Relaxed point defects in Rb2CaP2O6 (R-3m)

Each is one defect in a periodic cell, named by the atoms that it adds and removes. Nearby atoms may have rearranged, and its site needn't be the most stable one. Unless it was free, the lattice is the bulk crystal's, which may come from another functional.

O in place of one Rb atom (Ca6O37P12Rb11, charge -2, atomic moments summing to 0.7 μB), loosely relaxed in r2SCAN:
66
Lattice="-2.9416 -8.4915 5.7106 -8.8247 1.6983 5.7106 -8.8247 -1.6983 -5.7106" pbc="T T T"
O -10.503 -4.092 -2.18
O -12.988 -4.137 -1.516
O -11.762 -1.933 -1.466
O -7.234 -4.082 -1.399
O -5.911 -1.876 -1.416
P -11.599 -3.459 -1.29
Ca -9.057 -4.856 -0.121
Ca -14.553 -5.053 -0.036
Ca -11.675 -0.125 -0.04
O -11.101 -3.807 0.094
O -1.747 -0.971 0.891
O -3.012 -3.158 1.095
O -15.845 -0.975 1.142
O -4.275 -0.952 1.106
O -7.142 -6.05 1.244
O -11.74 -8.225 1.252
O -12.963 -6.019 1.346
O -14.604 -3.181 1.349
O -8.675 -3.158 1.446
O -13.324 -0.979 1.39
O -10.047 -0.971 1.409
O -7.501 -0.902 1.403
O -10.38 -6.109 1.459
P -2.964 -1.674 1.504
P -5.889 -6.79 1.7
Rb -17.602 -3.307 1.67
P -14.637 -1.697 1.728
Rb -8.814 -8.51 1.8
P -11.71 -6.787 1.771
Rb -5.831 -3.383 1.773
P -8.754 -1.683 1.806
Rb -14.609 -8.574 1.883
Rb -11.78 -3.319 2.4
Rb -8.785 -5.084 3.843
Rb -2.916 -5.029 3.776
Rb -5.76 -0.024 3.78
P -17.629 -6.766 3.92
P -5.856 -6.764 3.883
Rb -14.757 -5.064 3.94
P -14.785 -1.652 3.917
Rb -11.751 0.031 3.874
P -11.78 -6.813 3.953
P -8.739 -1.663 3.976
O -18.916 -7.514 4.281
O -7.124 -7.497 4.33
O -4.564 -7.486 4.273
O -5.851 -5.295 4.319
O -16.374 -7.509 4.392
O -13.065 -7.509 4.382
O -10.498 -7.493 4.41
O -17.667 -5.301 4.358
O -11.785 -5.337 4.399
O -13.536 -2.401 4.425
O -7.464 -2.392 4.413
O -8.733 -0.184 4.359
O -9.998 -2.393 4.468
Ca -8.876 -8.49 5.631
Ca -20.537 -8.452 5.681
Ca -11.758 -3.402 5.71
O -14.695 -6.57 7.004
O -8.759 -6.54 7.009
O -13.417 -4.373 6.998
O -10.031 -4.342 7.005
O -7.476 -4.339 7.017
P -8.752 -5.071 7.442
Rb -11.734 -6.782 7.494

O in place of one Ca atom (Ca5O37P12Rb12, charge +4, atomic moments summing to 1.5 μB), loosely relaxed in r2SCAN:
66
Lattice="-2.9416 -8.4915 5.7106 -8.8247 1.6983 5.7106 -8.8247 -1.6983 -5.7106" pbc="T T T"
O -10.451 -2.635 -4.107
Rb -8.802 -1.692 -1.958
P -11.803 -3.405 -1.715
O -10.533 -4.151 -1.352
O -7.167 -4.168 -1.431
O -5.918 -1.922 -1.395
O -13.078 -4.151 -1.343
O -11.811 -1.936 -1.337
Ca -14.658 -5.021 -0.063
Ca -5.914 -0.068 -0.052
Ca -8.855 -4.984 -0.008
Ca -11.651 -0.087 0.054
O -1.319 -0.718 0.288
O -7.145 -6.007 1.28
O -8.707 -3.158 1.266
O -2.925 -3.16 1.305
O -9.998 -0.977 1.308
O -4.188 -0.931 1.267
O -11.792 -8.188 1.41
O -13.088 -5.971 1.401
O -10.529 -5.954 1.358
O -14.615 -3.225 1.402
O -15.891 -0.991 1.4
O -13.324 -1.019 1.391
O -7.457 -0.941 1.391
Rb -17.607 -3.28 1.615
P -11.794 -6.718 1.66
P -14.624 -1.732 1.66
Rb -14.629 -8.514 1.817
Rb -8.895 -8.524 1.772
P -3.073 -1.762 1.833
P -8.731 -1.711 1.757
Rb -11.656 -3.341 1.851
Rb -5.91 -3.405 1.953
O -16.664 -6.237 2.387
Rb -8.889 -5.095 3.738
Rb -11.717 0.01 3.831
P -17.225 -6.581 3.929
Rb -2.933 -5.199 3.938
Rb -14.517 -4.985 3.896
P -8.831 -1.767 3.939
P -5.99 -6.756 4.01
P -14.722 -1.697 4.035
Rb -6.019 0.036 3.974
P -11.772 -6.804 4.071
O -7.26 -7.531 4.236
O -4.685 -7.459 4.172
O -10.504 -7.562 4.329
O -13.071 -7.525 4.326
O -10.139 -2.496 4.277
O -8.819 -0.312 4.333
O -11.759 -5.332 4.394
O -6.029 -5.302 4.432
O -13.439 -2.414 4.37
O -7.609 -2.547 4.477
O -16.328 -7.552 4.577
O -17.629 -5.334 4.598
Ca -11.754 -3.328 5.637
O -8.725 -6.511 6.722
O -10.027 -4.29 6.786
O -14.71 -6.54 7.008
O -13.411 -4.335 7.038
P -14.705 -5.065 7.31
P -9.125 -5.271 7.406
Rb -11.934 -6.936 7.845
O -9.66 -5.613 8.934
